Relaxed crystal structures

GaRuO3 (P-3m1), relaxed in r2SCAN:
{"group": "P-3m1", "cell": {"a": 3.154, "c": 12.323}, "sites": [["Ga", "1a", 0, 0, 0], ["Ga", "1b", 0, 0, 0.5], ["Ru", "2d", "1/3", "2/3", 0.2481], ["O", "2d", "1/3", "2/3", 0.0776], ["O", "2d", "1/3", "2/3", 0.4227], ["O", "2d", "1/3", "2/3", 0.7127]]}

GaRuO3 (P-1), relaxed in r2SCAN:
{"group": "P-1", "cell": {"a": 5.546, "b": 5.484, "c": 5.588, "alpha": 54.35, "beta": 54.25, "gamma": 52.34}, "sites": [["Ga", "2i", 0.3599, 0.3573, 0.3506], ["Ru", "2i", 0.162, 0.1619, 0.1463], ["O", "2i", 0.5549, 0.9467, 0.2654], ["O", "2i", 0.2551, 0.5655, 0.9506], ["O", "2i", 0.9416, 0.2531, 0.5538]]}

GaRuO3 (P-1), no spin, relaxed in r2SCAN:
{"group": "P-1", "cell": {"a": 5.362, "b": 5.532, "c": 5.606, "alpha": 56.07, "beta": 53.22, "gamma": 53.82}, "sites": [["Ga", "2i", 0.36, 0.3528, 0.3611], ["Ru", "2i", 0.1839, 0.1444, 0.1418], ["O", "2i", 0.5683, 0.9536, 0.2606], ["O", "2i", 0.2473, 0.5622, 0.9379], ["O", "2i", 0.9423, 0.2637, 0.5428]]}

GaRuO3 (C2/m), relaxed in r2SCAN:
{"group": "C2/m", "cell": {"a": 12.377, "b": 3.149, "c": 5.89, "beta": 106.61}, "sites": [["Ga", "4i", 0.0866, 0, 0.3102], ["Ru", "4i", 0.3337, 0, 0.1568], ["O", "4i", 0.1619, 0, 0.0751], ["O", "4i", 0.1677, 0, 0.624], ["O", "4i", 0.4945, 0, 0.7473]]}

GaRuO3 (R32), relaxed in r2SCAN:
{"group": "R32", "cell": {"a": 5.132, "c": 13.236}, "sites": [["Ru", "6c", 0, 0, 0.0927], ["Ga", "6c", 0, 0, 0.3974], ["O", "9d", 0.3279, 0, 0], ["O", "9e", 0.6974, 0, 0.5]]}

GaRuO3 (P2/c), relaxed in r2SCAN:
{"group": "P2/c", "cell": {"a": 7.368, "b": 5.129, "c": 5.358, "beta": 87.23}, "sites": [["Ru", "4g", 0.0942, 0.7505, 0.427], ["Ga", "4g", 0.5966, 0.2474, 0.9706], ["O", "2e", 0, 0.0744, 0.25], ["O", "4g", 0.1662, 0.5964, 0.0834], ["O", "2f", 0.5, 0.5516, 0.75], ["O", "4g", 0.6482, 0.0946, 0.607]]}

GaRuO3 (P21/c), relaxed in r2SCAN:
{"group": "P2_1/c", "cell": {"a": 31.954, "b": 4.863, "c": 5.276, "beta": 95.06}, "sites": [["Ga", "4e", 0.0331, 0.501, 0.3275], ["Ga", "4e", 0.0834, 0.5028, 0.797], ["Ga", "4e", 0.1494, 1.0053, 0.9502], ["Ga", "4e", 0.1995, 0.9978, 0.4213], ["Ru", "4e", 0.2728, 0.0023, 1.0985], ["Ru", "4e", 0.3504, -0.0025, 0.7914], ["Ru", "4e", 0.4298, 0.0084, 0.4913], ["Ru", "4e", 0.5093, 0.6788, 0.6877], ["O", "4e", 0.0226, 0.3485, 0.675], ["O", "4e", 0.0583, 0.8043, 0.5626], ["O", "4e", 0.0935, 0.3475, 0.4496], ["O", "4e", 0.1394, 0.845, 0.297], ["O", "4e", 0.1735, 0.3054, 0.181], ["O", "4e", 0.2123, 0.8443, 1.0846], ["O", "4e", 0.2523, 0.3216, 0.9016], ["O", "4e", 0.2936, 0.6799, 0.293], ["O", "4e", 0.3287, 0.3203, 0.5948], ["O", "4e", 0.3715, 0.68, 0.9898], ["O", "4e", 0.407, 0.3229, 0.2922], ["O", "4e", 0.4484, 0.6855, 0.694]]}

GaRuO3 (P21/c), relaxed in r2SCAN:
{"group": "P2_1/c", "cell": {"a": 29.486, "b": 5.088, "c": 5.382, "beta": 86.91}, "sites": [["Ga", "4e", 0.0356, 0.4987, 0.2942], ["Ga", "4e", 0.0858, 0.4995, 0.7317], ["Ga", "4e", 0.1572, 1.0017, 0.82], ["Ga", "4e", 0.2065, 0.995, 0.258], ["Ru", "4e", 0.284, 0.4991, 0.3611], ["Ru", "4e", 0.3308, 0.4976, 0.7178], ["Ru", "4e", 0.4124, -0.0034, 0.832], ["Ru", "4e", 0.4591, -0.0032, 0.1927], ["O", "4e", 0.0239, 0.3487, 0.6583], ["O", "4e", 0.0607, 0.8037, 0.5131], ["O", "4e", 0.0975, 0.3482, 0.368], ["O", "4e", 0.1453, 0.8463, 0.1842], ["O", "4e", 0.1819, 0.3031, 0.0375], ["O", "4e", 0.2193, 0.847, 0.8958], ["O", "4e", 0.2653, 0.3442, 0.7024], ["O", "4e", 0.307, 0.8249, 0.5376], ["O", "4e", 0.3497, 0.3411, 0.3747], ["O", "4e", 0.3931, 0.8398, 0.1747], ["O", "4e", 0.4357, 0.3239, 0.0123], ["O", "4e", 0.4785, 0.8396, 0.8505]]}

Ru2O3 (Pbcn), relaxed in r2SCAN:
{"group": "Pbcn", "cell": {"a": 7.278, "b": 5.396, "c": 5.125}, "sites": [["Ru", "8d", 0.1022, 0.7518, 0.059], ["O", "8d", 0.8426, 0.6015, 0.074], ["O", "4c", 0, 0.0651, 0.25]]}

GaRuO3 (P21/c), relaxed in r2SCAN:
{"group": "P2_1/c", "cell": {"a": 29.124, "b": 5.161, "c": 5.307, "beta": 88.66}, "sites": [["Ga", "4e", 0.0359, 0.498, 0.2991], ["Ga", "4e", 0.0868, 0.4978, 0.7476], ["Ga", "4e", 0.1589, -0.0015, 0.8459], ["Ga", "4e", 0.2091, 0.9954, 0.2943], ["Ru", "4e", 0.2866, 0.5024, 0.405], ["Ru", "4e", 0.3356, 0.4998, 0.772], ["Ru", "4e", 0.4107, 0.0031, 0.7514], ["Ru", "4e", 0.4619, 0.0027, 0.3646], ["O", "4e", 0.0243, 0.3493, 0.6621], ["O", "4e", 0.0613, 0.8043, 0.5232], ["O", "4e", 0.0987, 0.3494, 0.3842], ["O", "4e", 0.1467, 0.8489, 0.2101], ["O", "4e", 0.1847, 0.3028, 0.0707], ["O", "4e", 0.221, 0.8463, 0.9328], ["O", "4e", 0.2698, 0.3493, 0.7464], ["O", "4e", 0.3091, 0.8252, 0.5842], ["O", "4e", 0.3517, 0.3549, 0.4059], ["O", "4e", 0.3961, 0.857, 0.3893], ["O", "4e", 0.4376, 0.3231, 0.5577], ["O", "4e", 0.476, 0.8434, 0.7087]]}

Ga4Ru3O12 (P21/c), relaxed in r2SCAN:
{"group": "P2_1/c", "cell": {"a": 29.888, "b": 4.811, "c": 5.309, "beta": 88.04}, "sites": [["Ga", "4e", 0.0353, 0.5018, 0.3042], ["Ga", "4e", 0.0893, 0.5038, 0.7337], ["Ga", "4e", 0.1596, 0.0065, 0.8402], ["Ga", "4e", 0.2135, 0.9983, 0.2717], ["Ru", "4e", 0.2917, 0.0018, 0.8981], ["Ru", "4e", 0.3748, -0.0003, 0.5384], ["Ru", "4e", 0.4583, -0.0001, 0.1793], ["O", "4e", 0.0241, 0.3482, 0.6576], ["O", "4e", 0.0624, 0.8051, 0.5193], ["O", "4e", 0.1, 0.3472, 0.3806], ["O", "4e", 0.1491, 0.8445, 0.1929], ["O", "4e", 0.1856, 0.3059, 0.0519], ["O", "4e", 0.2272, 0.8435, 0.9279], ["O", "4e", 0.2697, 0.3205, 0.7137], ["O", "4e", 0.3144, 0.6822, 0.0802], ["O", "4e", 0.3512, 0.3182, 0.3546], ["O", "4e", 0.3986, 0.6848, 0.7243], ["O", "4e", 0.4342, 0.3156, -0.006], ["O", "4e", 0.4822, 0.6855, 0.3659]]}

GaRuO3 (P2/c), relaxed in r2SCAN:
{"group": "P2/c", "cell": {"a": 14.712, "b": 5.12, "c": 5.414, "beta": 99.27}, "sites": [["Ga", "4g", 0.0505, 0.2486, 0.0453], ["Ga", "4g", 0.1944, 0.2485, 0.5012], ["Ru", "4g", 0.3013, 0.2516, 0.1098], ["Ru", "4g", 0.4451, 0.2532, 0.4295], ["O", "2e", 0, 0.5537, 0.25], ["O", "2f", 0.5, 0.5689, 0.25], ["O", "4g", 0.0739, 0.0977, 0.4168], ["O", "4g", 0.1708, 0.4047, 0.1315], ["O", "4g", 0.2443, 0.0576, 0.7937], ["O", "4g", 0.3212, 0.3977, 0.4634], ["O", "4g", 0.4244, 0.099, 0.0741]]}

Ru2O3 (C2/c), relaxed in r2SCAN:
{"group": "C2/c", "cell": {"a": 8.248, "b": 5.257, "c": 5.402, "beta": 62.57}, "sites": [["Ru", "8f", 0.8928, 0.2521, 0.5299], ["O", "8f", 0.8512, 0.0965, 0.2115], ["O", "4e", 0, 0.5643, 0.25]]}

GaRuO3 (P2/c), relaxed in r2SCAN:
{"group": "P2/c", "cell": {"a": 29.4, "b": 5.12, "c": 5.412, "beta": 99.18}, "sites": [["Ga", "4g", 0.0251, 0.2488, 0.0447], ["Ga", "4g", 0.0973, 0.2518, 0.4997], ["Ga", "4g", 0.1477, 0.7491, 0.5895], ["Ga", "4g", 0.2197, 0.7484, 0.0447], ["Ru", "4g", 0.2732, 0.7516, 0.6529], ["Ru", "4g", 0.3452, 0.7534, 0.9721], ["Ru", "4g", 0.4002, 0.2475, 0.1114], ["Ru", "4g", 0.4725, 0.2526, 0.431], ["O", "2e", 0, 0.554, 0.25], ["O", "4g", 0.0371, 0.0986, 0.4172], ["O", "4g", 0.0853, 0.4009, 0.1271], ["O", "4g", 0.1227, 0.0539, 0.7941], ["O", "4g", 0.1593, 0.5973, 0.9607], ["O", "4g", 0.208, 0.9047, 0.6755], ["O", "4g", 0.2446, 0.5575, 0.3371], ["O", "4g", 0.2832, 0.8975, 0.0067], ["O", "4g", 0.3348, 0.5992, 0.617], ["O", "4g", 0.3729, 0.0681, 0.7912], ["O", "4g", 0.4106, 0.3999, 0.468], ["O", "4g", 0.4621, 0.1001, 0.0749], ["O", "2f", 0.5, 0.5673, 0.25]]}
